Relaxed structures: P4/mcc NbTe4(100) on P63/mmc Mg(10-10)

3 cells of NbTe4(100) on 8 of Mg(10-10), with [010] along [1-210]; the film is strained by +1.3% and −4.1% in the plane and +0.6% along its normal. The learned potential PET-MAD placed the film on the substrate, for up to three pairs of terminations. DFT then relaxed up to 6 Å on each side of the interface, with the rest of the substrate held and the rest of the film rigid, and the same atoms of each slab alone.

The interface (80 Mg, 12 Nb and 48 Te atoms), relaxed in r2SCAN+rVV10:
140
Lattice="6.2835 0 0 0 20.946 0 0 0 40.32" pbc="T T F"
Mg 3.138 3.925 7.433
Mg 6.28 3.925 7.433
Mg 3.138 9.161 7.433
Mg 6.28 9.161 7.433
Mg 3.138 14.398 7.433
Mg 6.28 14.398 7.433
Mg 3.138 19.634 7.433
Mg 6.28 19.634 7.433
Mg 1.567 1.307 8.197
Mg 4.709 1.307 8.197
Mg 1.567 6.543 8.197
Mg 4.709 6.543 8.197
Mg 1.567 11.78 8.197
Mg 4.709 11.78 8.197
Mg 1.567 17.016 8.197
Mg 4.709 17.016 8.197
Mg 1.568 3.926 10.123
Mg 4.71 3.926 10.123
Mg 1.568 9.163 10.123
Mg 4.71 9.163 10.123
Mg 1.568 14.399 10.123
Mg 4.71 14.399 10.123
Mg 1.568 19.636 10.123
Mg 4.71 19.636 10.123
Mg 3.14 1.31 10.975
Mg 6.282 1.31 10.975
Mg 3.14 6.546 10.975
Mg 6.282 6.546 10.975
Mg 3.14 11.783 10.975
Mg 6.282 11.783 10.975
Mg 3.14 17.019 10.975
Mg 6.282 17.019 10.975
Mg 0 3.927 12.829
Mg 3.142 3.927 12.829
Mg 0 9.164 12.829
Mg 3.142 9.164 12.829
Mg 0 14.4 12.829
Mg 3.142 14.4 12.829
Mg 0 19.637 12.829
Mg 3.142 19.637 12.829
Mg 1.571 1.309 13.736
Mg 4.713 1.309 13.736
Mg 1.571 6.546 13.736
Mg 4.713 6.546 13.736
Mg 1.571 11.782 13.736
Mg 4.713 11.782 13.736
Mg 1.571 17.019 13.736
Mg 4.713 17.019 13.736
Mg 4.684 9.144 15.55
Mg 1.591 19.619 15.531
Mg 1.588 3.939 15.566
Mg 4.721 3.949 15.587
Mg 1.537 9.151 15.58
Mg 1.539 14.42 15.598
Mg 4.686 14.414 15.568
Mg 4.721 19.618 15.561
Mg 0.002 6.534 16.51
Mg 3.128 6.546 16.517
Mg 3.086 11.796 16.543
Mg 3.139 17.01 16.504
Mg 6.282 17.028 16.489
Mg 0.006 1.316 16.558
Mg 3.217 1.312 16.55
Mg 0.003 11.804 16.624
Mg 3.12 9.238 18.231
Mg 6.174 9.201 18.244
Mg 0.055 19.711 18.177
Mg 3.116 19.661 18.242
Mg 0.045 3.839 18.264
Mg 3.122 3.882 18.32
Mg 3.114 14.346 18.299
Mg 6.173 14.412 18.308
Mg 1.674 1.274 19.224
Mg 4.6 11.775 19.296
Mg 1.478 11.74 19.671
Mg 4.807 1.202 19.756
Mg 1.448 5.714 20.138
Te 4.765 5.079 20.325
Mg 1.429 18.13 20.279
Te 4.772 18.799 20.394
Mg 4.599 7.915 20.504
Te 1.545 8.496 20.505
Te 1.549 15.347 20.485
Mg 4.571 15.937 20.453
Te 0.704 1.433 21.869
Te 5.797 11.92 21.861
Te 1.747 4.917 22.878
Te 1.795 18.959 22.956
Te 4.212 1.444 23.147
Te 2.338 11.927 23.165
Te 4.745 15.539 23.23
Te 4.736 8.329 23.256
Nb 0.065 3.054 24.2
Nb 0.068 20.813 24.231
Nb 0.195 10.456 24.279
Nb 0.199 13.407 24.274
Nb 0.1 6.265 24.503
Nb 0.113 17.568 24.511
Te 2.05 8.384 24.838
Te 2.069 15.466 24.837
Te 4.248 4.748 24.876
Te 4.275 19.1 24.933
Te 2.208 1.464 25.146
Te 4.311 11.935 25.221
Te 5.687 8.417 26.395
Te 5.687 15.432 26.393
Te 5.482 1.469 26.458
Te 1.17 4.739 26.5
Te 1.154 11.932 26.473
Te 1.173 19.107 26.524
Te 1.231 1.458 28.611
Te 5.457 4.95 28.612
Te 1.231 8.44 28.611
Te 5.457 11.932 28.612
Te 1.231 15.422 28.611
Te 5.457 18.914 28.612
Te 4.403 1.459 29.822
Te 2.289 4.952 29.824
Te 4.403 8.441 29.822
Te 2.289 11.934 29.824
Te 4.403 15.423 29.822
Te 2.289 18.916 29.824
Nb 0.202 3.209 30.722
Nb 0.205 6.7 30.725
Nb 0.202 10.191 30.722
Nb 0.205 13.682 30.725
Nb 0.202 17.173 30.722
Nb 0.205 20.664 30.725
Te 2.226 1.461 31.868
Te 4.463 4.954 31.867
Te 2.226 8.443 31.868
Te 4.463 11.935 31.867
Te 2.226 15.425 31.868
Te 4.463 18.918 31.867
Te 5.823 1.458 32.934
Te 0.867 4.947 32.934
Te 5.823 8.44 32.934
Te 0.867 11.93 32.934
Te 5.823 15.422 32.934
Te 0.867 18.911 32.934

The strained slab of P4/mcc NbTe4(100) alone (12 Nb and 48 Te atoms), relaxed in r2SCAN+rVV10:
60
Lattice="6.2835 0 0 0 20.946 0 0 0 24" pbc="T T F"
Te 0.957 1.445 6.633
Te 5.857 4.936 6.633
Te 0.957 8.427 6.633
Te 5.857 11.918 6.633
Te 0.957 15.409 6.633
Te 5.857 18.9 6.633
Te 4.532 1.445 7.667
Te 2.282 4.937 7.667
Te 4.532 8.427 7.667
Te 2.282 11.918 7.667
Te 4.532 15.409 7.667
Te 2.282 18.901 7.667
Nb 0.266 3.189 8.81
Nb 0.265 6.68 8.811
Nb 0.266 10.171 8.81
Nb 0.265 13.662 8.811
Nb 0.266 17.153 8.81
Nb 0.265 20.644 8.811
Te 2.379 1.444 9.71
Te 4.434 4.935 9.71
Te 2.379 8.426 9.71
Te 4.434 11.917 9.71
Te 2.379 15.408 9.71
Te 4.434 18.899 9.71
Te 5.569 1.447 10.928
Te 1.242 4.936 10.93
Te 5.569 8.429 10.928
Te 1.242 11.918 10.93
Te 5.569 15.411 10.928
Te 1.242 18.9 10.93
Te 1.292 1.45 13.054
Te 5.518 4.941 13.055
Te 1.292 8.432 13.054
Te 5.518 11.923 13.055
Te 1.292 15.414 13.054
Te 5.518 18.905 13.055
Te 4.464 1.45 14.265
Te 2.35 4.944 14.268
Te 4.464 8.432 14.265
Te 2.35 11.926 14.268
Te 4.464 15.415 14.265
Te 2.35 18.908 14.268
Nb 0.263 3.201 15.165
Nb 0.266 6.691 15.168
Nb 0.263 10.183 15.165
Nb 0.266 13.674 15.168
Nb 0.263 17.165 15.165
Nb 0.266 20.655 15.168
Te 2.287 1.452 16.311
Te 4.524 4.945 16.311
Te 2.287 8.434 16.311
Te 4.524 11.927 16.311
Te 2.287 15.416 16.311
Te 4.524 18.909 16.311
Te 5.884 1.45 17.377
Te 0.928 4.939 17.378
Te 5.884 8.432 17.377
Te 0.928 11.921 17.378
Te 5.884 15.414 17.377
Te 0.928 18.903 17.378
